Relaxed structures: In0.125Ga0.875As/In0.5625Al0.125Ga0.3125P on In0.125Ga0.875As(001)

Each layer is strained to the substrate's lattice, and an alloy is one quasirandom cell.

Bulk In0.5625Al0.125Ga0.3125P, strained in its (001) plane (2 Al, 5 Ga, 9 In and 16 P atoms), relaxed in r2SCAN+rVV10:
32
Lattice="8.0681 0 0 0 8.0681 0 0 0 11.3437" pbc="T T T"
Ga 0.053 4.052 0.671
Ga 3.985 4.053 0.683
Ga 3.978 8.05 0.695
In 0.048 8.051 0.682
P 6.053 4.035 1.901
P 5.94 0.001 2.008
P 2.019 4.125 2.042
P 2.124 7.968 2.15
In 2.051 2.046 3.492
In 6.007 2.053 3.484
Ga 2.054 6.012 3.491
In 6.014 6.016 3.486
P 0.111 6.05 4.841
P 0.003 2.013 4.934
P 3.921 5.937 4.961
P 4.019 2.123 5.053
Al 3.983 4.048 6.407
In 0.062 4.054 6.404
In 0.066 8.046 6.408
In 3.977 8.046 6.411
P 5.948 4.051 7.706
P 6.057 8.062 7.826
P 2.133 4.039 7.915
P 2.021 0.003 8.034
Ga 2.05 2.056 9.287
In 6.016 2.06 9.271
Al 2.049 6.021 9.277
In 6.015 6.017 9.271
P 0.105 2.125 10.639
P 0.097 5.942 10.608
P 3.924 2.019 10.746
P 3.934 6.052 10.717

A superlattice of the two layers (2 Al, 24 As, 29 Ga, 17 In and 24 P atoms), relaxed in r2SCAN:
96
Lattice="8.0681 0 0 0 8.0681 0 0 0 34.1381" pbc="T T T"
Ga 0.04 4.082 0.689
Ga 3.998 4.07 0.742
In 0.034 8.03 0.685
Ga 3.988 8.023 0.717
As 6.066 4.158 2.058
As 5.96 7.948 2.128
As 2.007 4.042 2.187
As 2.095 8.067 2.257
Ga 2.028 2.035 3.622
In 6.042 2.037 3.554
Ga 2.026 6.039 3.627
Ga 6.039 6.035 3.61
As 4.036 6.038 5.037
As 8.063 6.052 5.02
As 0.074 2.017 5.081
As 3.96 2.027 5.096
Ga 0.01 4.046 6.455
Ga 4.023 4.045 6.454
Ga 0.01 8.056 6.454
Ga 4.023 8.055 6.456
As 6.037 4.034 7.839
As 6.052 0 7.855
As 2.029 4.045 7.854
As 2.015 8.058 7.871
Ga 2.029 2.028 9.255
Ga 6.037 2.028 9.256
Ga 2.028 6.041 9.256
Ga 6.035 6.041 9.256
As 0 2.1 10.625
As 0.008 5.968 10.611
As 4.032 2.006 10.691
As 4.02 6.061 10.677
Ga 0.018 4.043 12.101
Ga 4.024 4.042 12.071
In 0.017 8.061 12.132
Ga 4.018 8.058 12.121
As 2.042 4.029 13.526
As 6.036 4.101 13.454
As 5.952 7.989 13.585
As 2.115 0.012 13.656
Ga 2.062 2.059 15.016
Ga 2.054 6.016 14.982
Ga 6.009 6.005 14.976
In 6.015 2.053 15.053
As 8.064 5.968 16.319
As 4.033 6.025 16.437
As 0.117 2.106 16.469
As 3.922 2.028 16.587
Ga 0.036 4.087 17.874
Ga 4.007 4.077 17.917
In 0.028 8.021 17.916
Ga 3.998 8.014 17.902
P 6.062 4.046 19.14
P 2.015 4.159 19.238
P 5.934 8.06 19.25
P 2.129 7.941 19.347
In 2.05 2.049 20.664
In 6.008 2.055 20.711
Ga 2.055 6.013 20.72
In 6.016 6.016 20.734
P 0.018 2.013 22.138
P 0.117 6.05 22.072
P 3.918 5.935 22.191
P 4.003 2.125 22.257
In 0.068 4.046 23.622
Al 3.98 4.042 23.625
In 0.073 8.051 23.623
In 3.975 8.052 23.624
P 5.948 4.048 24.917
P 6.059 8.063 25.033
P 2.136 4.037 25.134
P 2.022 0.003 25.25
Ga 2.051 2.054 26.502
In 6.016 2.058 26.481
Al 2.049 6.022 26.491
In 6.014 6.018 26.482
P 0.105 2.128 27.847
P 0.098 5.937 27.822
P 3.932 6.059 27.929
P 3.926 2.011 27.953
Ga 0.057 4.047 29.233
Ga 3.986 4.048 29.219
In 0.048 8.054 29.225
Ga 3.975 8.053 29.264
P 6.039 4.031 30.442
P 5.953 0.006 30.56
P 2.041 4.112 30.595
P 2.105 7.979 30.714
In 6.003 2.061 32.034
Ga 2.058 6.005 32.029
In 6.011 6.011 32.021
In 2.053 2.052 32.08
P 0.109 5.951 33.37
P 8.053 2.125 33.51
P 3.923 6.027 33.501
P 4.038 2.027 33.641
